Relaxed structures: Im-3m Nb(100) on R-3m KLaO2(10-14)

5 cells of Nb(100) on 2 of KLaO2(10-14), with [012] along [1-210]; the film is strained by +1.9% and +0.5% in the plane and −1.3% along its normal. The learned potential PET-MAD placed the film on the substrate, for up to three pairs of terminations. DFT then relaxed up to 6 Å on each side of the interface, with the rest of the substrate held and the rest of the film rigid, and the same atoms of each slab alone.

The interface (K14La14Nb35O28), relaxed in r2SCAN+rVV10:
91
Lattice="7.4066 0 0 0 7.5034 0 0 0 40.96" pbc="T T F"
K 0.004 4.115 6.638
K 3.708 4.115 6.638
O 1.85 6.309 6.734
O 5.553 6.309 6.734
La -0.001 0.26 6.799
La 3.703 0.26 6.799
O 1.851 1.926 6.984
O 5.554 1.926 6.984
O 0.002 0.546 9.133
O 3.705 0.546 9.133
La 1.849 2.17 9.339
La 5.552 2.17 9.339
K 1.853 5.883 9.4
K 5.556 5.883 9.4
O 3.702 3.742 9.58
O 7.406 3.742 9.58
O 1.852 2.35 11.814
O 5.555 2.35 11.814
K 0 0.192 12.01
K 3.703 0.192 12.01
La 0 3.944 12.01
La 3.703 3.944 12.01
O 1.852 5.538 12.205
O 5.555 5.538 12.205
O 0 4.178 14.45
O 3.703 4.178 14.45
K 1.852 2.02 14.645
K 5.555 2.02 14.645
La 1.852 5.772 14.645
La 5.555 5.772 14.645
O 0 7.366 14.84
O 3.703 7.366 14.84
O 1.852 6.005 17.085
O 5.555 6.005 17.085
La 0 0.096 17.28
La 3.703 0.096 17.28
K 0 3.848 17.28
K 3.703 3.848 17.28
O 1.852 1.69 17.476
O 5.555 1.69 17.476
O 0.005 0.337 19.702
O 3.703 0.346 19.665
La 1.856 1.911 19.926
La 5.557 1.917 19.924
K 1.854 5.619 19.909
K 5.575 5.631 19.908
O 3.703 3.492 20.146
O 0.01 3.503 20.207
K 3.705 7.348 22.188
O 5.464 1.974 22.427
K 0.019 7.402 22.37
O 1.844 1.879 22.483
La 0.025 3.716 22.627
La 3.747 3.673 22.625
O 1.959 5.31 22.66
O 5.623 5.474 22.671
Nb 1.831 1.194 24.567
Nb 4.92 1.825 24.637
Nb 5.563 6.187 24.605
Nb 2.504 5.504 24.684
Nb 7.376 3.627 25.356
Nb 3.677 7.467 26.244
Nb 6.767 1.262 26.341
Nb 2.373 3.016 26.308
Nb 5.009 4.329 26.334
Nb 0.614 6.069 26.35
Nb 1.524 0.706 27.947
Nb 4.481 2.141 27.947
Nb 5.874 6.648 27.942
Nb 2.902 5.213 27.952
Nb 7.398 3.665 28.151
Nb 6.661 1.422 29.564
Nb 2.217 2.922 29.564
Nb 5.18 4.423 29.564
Nb 0.736 5.924 29.564
Nb 3.699 7.424 29.564
Nb 1.479 0.673 31.207
Nb 4.441 2.174 31.207
Nb 7.404 3.674 31.207
Nb 2.96 5.175 31.207
Nb 5.923 6.675 31.207
Nb 6.661 1.42 32.856
Nb 2.217 2.921 32.856
Nb 5.179 4.422 32.856
Nb 0.735 5.923 32.856
Nb 3.698 7.423 32.856
Nb 1.474 0.666 34.29
Nb 4.437 2.167 34.29
Nb 7.4 3.667 34.29
Nb 2.956 5.168 34.29
Nb 5.918 6.669 34.29

The strained slab of Im-3m Nb(100) alone (Nb35), relaxed in r2SCAN+rVV10:
35
Lattice="7.4066 0 0 0 7.5034 0 0 0 23.04" pbc="T T F"
Nb 1.483 0.663 6.859
Nb 4.446 2.163 6.859
Nb 0.001 3.664 6.859
Nb 2.964 5.165 6.859
Nb 5.928 6.666 6.859
Nb 6.667 1.414 8.265
Nb 2.223 2.915 8.264
Nb 5.185 4.416 8.264
Nb 0.741 5.917 8.265
Nb 3.704 7.417 8.264
Nb 1.482 0.665 9.892
Nb 4.444 2.166 9.892
Nb 0.001 3.667 9.892
Nb 2.963 5.167 9.892
Nb 5.926 6.668 9.892
Nb 6.669 1.418 11.518
Nb 2.225 2.919 11.518
Nb 5.188 4.419 11.518
Nb 0.744 5.92 11.518
Nb 3.707 7.421 11.518
Nb 1.487 0.669 13.161
Nb 4.449 2.17 13.161
Nb 0.005 3.67 13.161
Nb 2.968 5.171 13.161
Nb 5.93 6.672 13.161
Nb 6.669 1.417 14.81
Nb 2.225 2.917 14.81
Nb 5.187 4.418 14.81
Nb 0.743 5.919 14.81
Nb 3.706 7.419 14.81
Nb 1.482 0.662 16.244
Nb 4.445 2.163 16.244
Nb 0.001 3.663 16.244
Nb 2.964 5.164 16.244
Nb 5.926 6.665 16.244
